Relaxed surfaces of Pd10H13Li13 (Pmmm)

Miller indices refer to the conventional cell with roughly a = 4.0 Å, b = 4.1 Å, c = 21.8 Å. A slab's termination, or an adsorbate's site, needn't be the most stable one. Unless it was free, the lattice is the bulk crystal's, which may come from another functional.

A (001) slab (13 H, 13 Li and 10 Pd atoms), relaxed in r2SCAN with the first 18 atoms held:
36
Lattice="4.153 0 0 0 4.2071 0 0 0 33.6243" pbc="T T F"
Pd 0 0 12.356
Pd 2.077 2.104 12.366
H 0 0 14.096
Li 2.077 0 14.111
Li 0 2.104 14.111
H 2.077 2.104 14.082
Pd 0 0 15.84
Pd 2.077 2.104 15.84
H 0 0 17.583
Li 2.077 0 17.568
Li 0 2.104 17.568
H 2.077 2.104 17.597
Pd 0 0 19.323
Pd 2.077 2.104 19.313
Li 2.077 0 21.031
Li 0 2.104 21.015
H 0 0 21.088
H 2.077 2.104 21.053
H 0 0 7.169
H 2.077 2.104 7.191
Li 2.077 0 7.342
Li 0 2.104 7.343
Pd 0 0 8.878
Pd 2.077 2.104 8.887
H 0 0 10.591
Li 2.077 0 10.644
Li 0 2.104 10.645
H 2.077 2.104 10.6
Pd 0 0 22.804
Pd 2.077 2.104 22.763
Li 0 2.104 24.209
H 2.077 2.104 24.43
H 0 0 24.545
Li 2.077 0 24.535
Li 0 0 26.486
H 2.077 0 26.524

A (100) slab (39 H, 39 Li and 30 Pd atoms), relaxed in r2SCAN with the first 36 atoms held:
108
Lattice="4.153 0 0 0 21.2897 0 0 0 24.7977" pbc="T T F"
Pd 0 0 11.347
H 0 1.743 11.347
Li 2.077 1.729 11.347
Pd 0 3.484 11.347
H 0 5.248 11.347
Li 2.077 5.191 11.347
Pd 0 6.963 11.347
H 0 8.7 11.347
Li 2.077 8.679 11.347
Li 0 10.645 11.347
H 2.077 10.645 11.347
H 0 12.59 11.347
Li 2.077 12.611 11.347
Pd 0 14.327 11.347
H 0 16.042 11.347
Li 2.077 16.098 11.347
Pd 0 17.806 11.347
H 0 19.547 11.347
Li 2.077 19.561 11.347
Pd 2.077 0 13.451
Li 0 1.728 13.451
H 2.077 1.757 13.451
Pd 2.077 3.474 13.451
Li 0 5.175 13.451
H 2.077 5.213 13.451
Pd 2.077 6.921 13.451
Li 0 8.376 13.451
H 2.077 8.585 13.451
H 2.077 12.704 13.451
Li 0 12.914 13.451
Pd 2.077 14.369 13.451
Li 0 16.115 13.451
H 2.077 16.076 13.451
Pd 2.077 17.816 13.451
H 2.077 19.532 13.451
Li 0 19.561 13.451
Li 0 10.645 6.486
H 2.077 10.645 6.705
H 0 5.233 7.044
H 0 8.656 7.028
H 0 12.634 7.028
H 0 16.057 7.044
Li 2.077 5.205 7.057
Pd 0 6.961 7.107
Li 2.077 8.694 7.145
Li 2.077 12.595 7.145
Pd 0 14.328 7.107
Li 2.077 16.085 7.057
Li 2.077 1.735 7.152
H 0 1.754 7.182
Pd 0 3.489 7.225
Pd 0 17.801 7.225
H 0 19.536 7.182
Li 2.077 19.555 7.152
Pd 0 0 7.272
Li 0 5.215 9.208
Pd 2.077 6.951 9.214
Li 0 8.398 9.184
H 2.077 8.634 9.201
H 2.077 12.656 9.201
Li 0 12.892 9.184
Pd 2.077 14.338 9.214
Li 0 16.075 9.208
Pd 2.077 0 9.277
Li 0 1.746 9.256
H 2.077 1.769 9.285
Pd 2.077 3.494 9.255
H 2.077 5.243 9.259
H 2.077 16.046 9.259
Pd 2.077 17.796 9.255
Li 0 19.544 9.256
H 2.077 19.521 9.285
Pd 0 0 15.513
H 0 1.748 15.489
Li 2.077 1.724 15.51
Pd 0 3.489 15.529
Li 2.077 5.153 15.491
Li 2.077 16.136 15.491
Pd 0 17.8 15.529
H 0 19.542 15.489
Li 2.077 19.566 15.51
H 0 5.231 15.61
Pd 0 6.922 15.598
H 0 8.656 15.625
H 0 12.633 15.625
Pd 0 14.367 15.598
H 0 16.058 15.61
Li 2.077 8.583 15.773
Li 2.077 12.707 15.773
Li 0 10.645 15.909
H 2.077 10.645 15.955
Pd 2.077 0 17.518
H 2.077 1.731 17.543
Pd 2.077 3.513 17.538
Pd 2.077 17.776 17.538
H 2.077 19.559 17.543
Li 0 1.759 17.665
Pd 2.077 6.343 17.672
Pd 2.077 14.947 17.672
Li 0 19.531 17.665
H 2.077 8.011 17.765
H 2.077 13.279 17.765
Li 0 7.808 18.024
Li 0 13.482 18.024
Li 0 4.848 18.279
Li 0 16.442 18.279
H 2.077 4.877 18.633
H 2.077 16.413 18.633

A (001) slab (26 H, 26 Li and 20 Pd atoms), relaxed in r2SCAN:
72
Lattice="4.153 0 0 0 8.4141 0 0 0 35.5697" pbc="T T F"
Li 0 0 7.093
H 2.077 0 7.063
H 0 0 9.037
Li 2.077 0 9.041
H 0 4.207 9.132
H 2.077 2.118 9.153
H 2.077 6.296 9.153
Li 0 2.149 9.342
Li 2.077 4.207 9.315
Li 0 6.265 9.342
Pd 0 0 10.775
Pd 2.077 2.084 10.834
Pd 0 4.207 10.845
Pd 2.077 6.33 10.834
H 0 0 12.496
H 2.077 2.088 12.546
H 2.077 6.326 12.546
Li 2.077 0 12.57
Li 0 2.098 12.585
H 0 4.207 12.553
Li 2.077 4.207 12.586
Li 0 6.316 12.585
Pd 0 0 14.281
Pd 2.077 2.099 14.3
Pd 0 4.207 14.31
Pd 2.077 6.316 14.3
H 0 0 16.027
Li 2.077 0 16.041
Li 0 2.101 16.045
H 2.077 2.103 16.025
H 0 4.207 16.043
Li 2.077 4.207 16.048
Li 0 6.313 16.045
H 2.077 6.311 16.025
Pd 0 0 17.778
Pd 2.077 2.104 17.785
Pd 0 4.207 17.792
Pd 2.077 6.311 17.785
H 0 0 19.527
Li 2.077 0 19.522
Li 0 2.106 19.525
H 2.077 2.104 19.545
H 0 4.207 19.543
Li 2.077 4.207 19.528
Li 0 6.308 19.525
H 2.077 6.31 19.545
Pd 0 0 21.26
Pd 2.077 2.109 21.269
Pd 0 4.207 21.288
Pd 2.077 6.306 21.269
H 0 0 23.016
Li 2.077 0 22.984
Li 0 2.109 22.985
H 2.077 2.119 23.024
Li 2.077 4.207 22.999
Li 0 6.306 22.985
H 2.077 6.295 23.024
H 0 4.207 23.073
Pd 0 0 24.725
Pd 2.077 2.123 24.735
Pd 2.077 6.291 24.735
Pd 0 4.207 24.795
Li 0 2.058 26.227
Li 0 6.356 26.227
Li 2.077 0 26.255
H 0 0 26.438
H 2.077 2.089 26.417
H 2.077 6.326 26.417
H 0 4.207 26.532
Li 2.077 4.207 26.529
Li 0 4.207 28.477
H 2.077 4.207 28.507

A (101) slab (39 H, 39 Li and 30 Pd atoms), relaxed in r2SCAN with the first 44 atoms held:
108
Lattice="4.153 0 0 0 21.7014 0 0 0 27.949" pbc="T T F"
Pd 0 8.462 11.604
Pd 2.077 19.517 11.564
Li 2.077 6.724 11.947
H 0 6.78 11.936
Li 0 17.848 11.893
H 2.077 17.81 11.901
Pd 2.077 16.135 12.232
Pd 0 5.049 12.278
Li 0 14.708 12.514
H 0 3.341 12.616
Li 2.077 3.327 12.619
H 2.077 14.502 12.554
Pd 0 1.631 12.954
H 0 21.623 13.292
Li 2.077 21.636 13.289
Li 0 10.256 13.394
H 2.077 10.461 13.353
Pd 0 19.915 13.629
Pd 2.077 8.829 13.676
Li 0 7.116 14.014
H 2.077 7.153 14.007
H 0 18.184 13.971
Li 2.077 18.24 13.96
Pd 2.077 5.447 14.344
Pd 0 16.502 14.304
H 0 14.798 14.64
Li 2.077 14.818 14.636
Li 0 3.735 14.682
H 2.077 3.763 14.677
Pd 2.077 2.039 15.017
Li 0 12.89 15.017
H 2.077 12.89 15.017
Li 0 0.343 15.352
H 2.077 0.315 15.358
H 0 10.981 15.394
Li 2.077 10.961 15.398
Pd 0 9.278 15.731
Pd 2.077 20.332 15.691
H 2.077 18.626 16.028
Li 0 18.663 16.021
Li 2.077 7.54 16.075
H 0 7.595 16.064
Pd 0 5.864 16.406
Pd 2.077 16.95 16.359
H 0 5.352 6.908
Li 2.077 8.472 6.994
H 0 8.633 7.092
Li 2.077 5.43 7.256
Pd 0 7.003 7.486
Pd 0 4.256 8.251
Li 2.077 2.515 8.484
H 0 2.542 8.646
Pd 0 0.837 8.962
Li 0 9.214 8.993
H 2.077 9.541 9.043
H 0 20.811 9.175
Li 2.077 20.817 9.16
Pd 2.077 7.919 9.514
Pd 0 19.125 9.578
H 0 17.389 9.733
Li 2.077 17.414 9.767
Li 0 6.251 9.916
H 2.077 6.294 9.933
Pd 2.077 4.616 10.246
Pd 0 15.723 10.185
Li 0 12.078 10.526
H 0 14.057 10.481
Li 0 2.906 10.606
H 2.077 2.945 10.618
H 2.077 12.081 10.61
Li 2.077 14.047 10.554
Pd 2.077 1.222 10.928
Li 2.077 10.125 11.154
H 0 10.162 11.247
Li 0 21.216 11.248
H 2.077 21.212 11.266
H 0 4.161 16.686
Li 2.077 4.159 16.699
H 2.077 15.323 16.704
Li 0 15.559 16.795
Pd 0 2.462 17.035
H 0 0.752 17.343
Li 2.077 0.784 17.362
H 2.077 10.846 17.523
Pd 0 20.771 17.734
Li 0 10.74 17.795
Pd 2.077 9.226 17.891
Li 2.077 19.129 18.023
H 0 19.105 18.165
Pd 2.077 6.336 18.375
Pd 0 17.466 18.517
H 2.077 4.601 18.683
Li 0 7.831 18.652
Li 0 4.621 18.821
H 0 15.797 18.879
Pd 2.077 2.894 18.993
H 2.077 7.93 19.061
Li 2.077 15.94 19.081
H 2.077 1.211 19.351
Li 0 1.203 19.489
Pd 2.077 21.179 19.702
H 2.077 14.138 19.79
Li 0 14.164 19.822
Pd 2.077 18.486 20.433
Li 0 20.082 20.754
H 2.077 16.887 20.909
Li 0 17.191 21.134
H 2.077 20.115 21.089

A (201) slab (65 H, 65 Li and 50 Pd atoms), relaxed in r2SCAN with the first 76 atoms held:
180
Lattice="4.153 0 0 0 42.7866 0 0 0 25.9334" pbc="T T F"
Li 0 8.955 10.846
H 2.077 9.164 10.825
H 0 30.671 10.814
Li 2.077 30.651 10.816
Pd 2.077 7.508 10.989
Pd 0 28.943 10.985
Li 0 5.771 11.16
H 2.077 5.808 11.157
H 0 27.236 11.153
Li 2.077 27.18 11.159
Pd 2.077 4.078 11.328
Pd 0 25.481 11.327
Li 0 2.34 11.499
H 2.077 2.369 11.496
H 0 23.748 11.498
Li 2.077 23.734 11.499
Pd 2.077 0.62 11.669
Pd 0 22.014 11.669
H 0 20.279 11.841
Li 2.077 20.293 11.839
Li 0 41.687 11.839
H 2.077 41.658 11.842
Pd 0 18.547 12.012
Pd 2.077 39.95 12.011
H 0 16.791 12.185
Li 2.077 16.848 12.18
H 2.077 38.219 12.182
Li 0 38.257 12.178
Pd 2.077 36.52 12.35
Pd 0 15.085 12.354
H 0 13.356 12.525
Li 2.077 13.377 12.523
H 2.077 34.863 12.513
Li 0 35.072 12.493
Li 0 11.421 12.716
H 2.077 11.421 12.716
H 0 9.485 12.907
Li 2.077 9.464 12.909
Li 0 30.556 12.939
H 2.077 30.764 12.918
Pd 0 7.757 13.078
Pd 2.077 29.108 13.082
H 0 6.05 13.247
H 2.077 27.409 13.25
Li 2.077 5.994 13.252
Li 0 27.371 13.254
Pd 0 4.294 13.42
Pd 2.077 25.678 13.421
Li 2.077 2.548 13.593
H 0 2.562 13.591
Li 0 23.941 13.593
H 2.077 23.97 13.59
Pd 0 0.827 13.763
Pd 2.077 22.221 13.763
Li 0 20.501 13.932
H 2.077 20.472 13.935
H 0 41.879 13.934
Li 2.077 41.893 13.933
Pd 2.077 18.764 14.104
Pd 0 40.147 14.105
H 2.077 17.033 14.275
Li 0 17.071 14.271
H 0 38.391 14.279
Li 2.077 38.448 14.273
Pd 2.077 15.333 14.443
Pd 0 36.685 14.447
H 2.077 13.677 14.607
Li 0 13.886 14.586
H 0 34.957 14.618
Li 2.077 34.977 14.616
Li 0 33.021 14.809
H 2.077 33.021 14.809
Li 0 9.369 15.032
H 2.077 9.578 15.012
H 0 31.085 15.001
Li 2.077 31.064 15.003
H 0 23.066 6.405
Li 2.077 23.12 6.793
Pd 0 24.414 7.442
Li 2.077 19.935 7.644
Pd 0 21.673 7.594
H 0 19.928 7.727
Li 0 10.952 7.91
H 0 16.443 7.929
Pd 0 18.195 7.927
Li 2.077 16.453 7.952
H 2.077 10.98 8.108
Pd 0 14.715 8.148
H 0 13.02 8.235
H 2.077 26.757 8.257
Li 2.077 12.97 8.353
Li 0 29.813 8.542
H 0 9.034 8.664
Li 2.077 9.083 8.771
H 2.077 30.03 8.774
Pd 0 7.35 8.901
Li 0 26.835 8.949
Pd 2.077 28.372 8.899
H 0 5.625 9.007
Li 2.077 5.585 8.995
Pd 2.077 25.293 9.156
Pd 0 3.897 9.313
Li 2.077 2.136 9.389
H 0 2.165 9.419
Pd 2.077 21.854 9.608
Li 0 23.452 9.578
H 2.077 23.629 9.551
Pd 0 0.427 9.68
Li 2.077 41.47 9.736
Li 0 20.091 9.786
H 2.077 20.106 9.82
H 0 41.461 9.792
Pd 2.077 18.366 9.941
H 0 37.984 9.951
Li 2.077 38.024 10.022
Pd 0 39.739 9.994
Li 0 16.638 10.071
H 2.077 16.608 10.113
Pd 2.077 14.897 10.24
Li 0 32.639 10.247
Li 0 13.451 10.344
Pd 0 36.29 10.266
H 2.077 13.213 10.385
H 2.077 32.62 10.354
H 0 34.601 10.413
Li 2.077 34.595 10.481
Pd 2.077 7.912 15.203
Pd 0 29.345 15.186
Li 2.077 27.568 15.293
Pd 2.077 4.451 15.432
H 2.077 6.187 15.384
H 0 27.661 15.368
Li 0 6.202 15.483
Pd 0 25.916 15.495
H 0 24.173 15.612
Li 2.077 24.154 15.635
Li 0 2.734 15.703
H 2.077 2.733 15.731
Pd 2.077 0.984 15.755
Pd 0 22.431 15.807
H 2.077 42.014 15.905
H 0 20.686 15.957
Li 2.077 20.715 15.98
Pd 2.077 40.276 16.138
Li 0 42.056 16.05
Pd 0 18.959 16.174
Li 2.077 17.3 16.308
H 0 17.227 16.399
Pd 2.077 37.303 16.503
Pd 0 15.548 16.587
H 2.077 35.643 16.626
Li 0 38.871 16.704
H 0 13.831 16.81
Li 2.077 13.919 16.914
Li 0 35.84 16.866
Li 2.077 9.955 17.029
H 0 9.958 17.06
H 2.077 30.739 17.114
H 2.077 38.895 17.195
Pd 0 8.266 17.271
H 2.077 11.912 17.295
Pd 2.077 29.086 17.297
Li 0 11.895 17.366
Li 0 30.609 17.41
Li 2.077 6.563 17.505
Pd 2.077 26.139 17.507
H 0 6.637 17.559
H 2.077 24.378 17.638
Pd 2.077 22.639 17.793
Li 0 24.389 17.763
Li 0 27.619 17.89
H 2.077 20.915 17.992
Li 0 20.902 18.119
Pd 2.077 19.144 18.176
H 2.077 27.675 18.319
Pd 2.077 16.324 18.601
H 2.077 14.672 18.85
Li 0 17.877 19.027
Li 0 14.902 19.094
H 2.077 17.889 19.389

A (101) slab (39 H, 39 Li and 30 Pd atoms), relaxed in r2SCAN with the first 40 atoms held:
108
Lattice="4.153 0 0 0 21.7014 0 0 0 26.6004" pbc="T T F"
H 0 21.623 11.206
Li 2.077 21.636 11.203
Li 0 10.256 11.308
H 2.077 10.461 11.267
Pd 0 19.915 11.543
Pd 2.077 8.829 11.59
Li 0 7.116 11.928
H 2.077 7.153 11.921
H 0 18.184 11.885
Li 2.077 18.24 11.874
Pd 0 16.502 12.218
Pd 2.077 5.447 12.258
Li 0 3.735 12.597
H 2.077 3.763 12.591
H 0 14.798 12.554
Li 2.077 14.818 12.551
Pd 2.077 2.039 12.932
Li 0 12.89 12.932
H 2.077 12.89 12.932
Li 0 0.343 13.267
H 2.077 0.315 13.272
H 0 10.981 13.309
Li 2.077 10.961 13.313
Pd 0 9.278 13.645
Pd 2.077 20.332 13.605
H 2.077 18.626 13.942
Li 0 18.663 13.935
Li 2.077 7.54 13.989
H 0 7.595 13.978
Pd 0 5.864 14.32
Pd 2.077 16.95 14.273
H 2.077 15.318 14.596
Li 0 15.524 14.555
Li 2.077 4.143 14.66
H 0 4.157 14.657
Pd 0 2.447 14.995
H 0 0.737 15.333
Li 2.077 0.751 15.33
Li 0 11.071 15.435
H 2.077 11.277 15.394
H 0 17.19 6.834
H 2.077 5.892 6.937
Li 0 8.897 6.917
H 2.077 9.156 7.16
Li 2.077 17.248 7.245
Li 0 5.947 7.328
Pd 2.077 7.528 7.54
Pd 0 18.575 7.815
Pd 0 15.804 8.025
Pd 2.077 4.714 8.222
Li 0 12.08 8.338
H 2.077 12.075 8.409
H 0 14.14 8.366
Li 2.077 14.093 8.391
Li 0 2.96 8.466
H 2.077 3.004 8.619
Pd 2.077 1.274 8.918
Li 2.077 10.058 9.006
H 2.077 21.231 9.038
H 0 10.14 9.106
Li 0 21.238 9.119
Pd 0 8.438 9.47
Pd 2.077 19.539 9.455
H 0 6.778 9.812
Li 2.077 6.714 9.908
H 2.077 17.863 9.928
Li 0 17.734 9.977
Pd 2.077 16.158 10.124
Pd 0 5.072 10.208
H 2.077 14.488 10.415
Li 0 14.709 10.356
Li 2.077 3.337 10.566
H 0 3.378 10.6
Pd 0 1.643 10.895
Pd 2.077 9.634 15.719
Pd 0 20.719 15.661
Li 2.077 19.044 15.944
H 2.077 7.955 16.012
H 0 19.015 16.017
Li 0 7.941 16.055
Pd 2.077 6.234 16.358
Pd 0 17.361 16.394
Li 0 4.542 16.686
H 2.077 4.517 16.686
H 0 15.666 16.784
Li 2.077 15.748 16.858
Pd 2.077 2.808 17.038
H 2.077 1.035 17.313
Li 0 1.123 17.419
Li 2.077 11.754 17.396
H 2.077 13.751 17.439
H 0 11.723 17.472
Li 0 13.756 17.508
Pd 2.077 21.015 17.657
Pd 0 10.054 17.759
H 0 8.369 18.177
Li 2.077 8.354 18.157
Pd 2.077 18.254 18.349
Pd 0 6.647 18.351
Li 0 19.836 18.553
H 2.077 16.624 18.732
H 0 4.986 18.803
Li 2.077 4.961 18.787
Li 0 16.869 18.934
Pd 0 3.261 19.015
H 2.077 19.894 18.988
Li 2.077 1.494 19.379
H 0 1.657 19.391
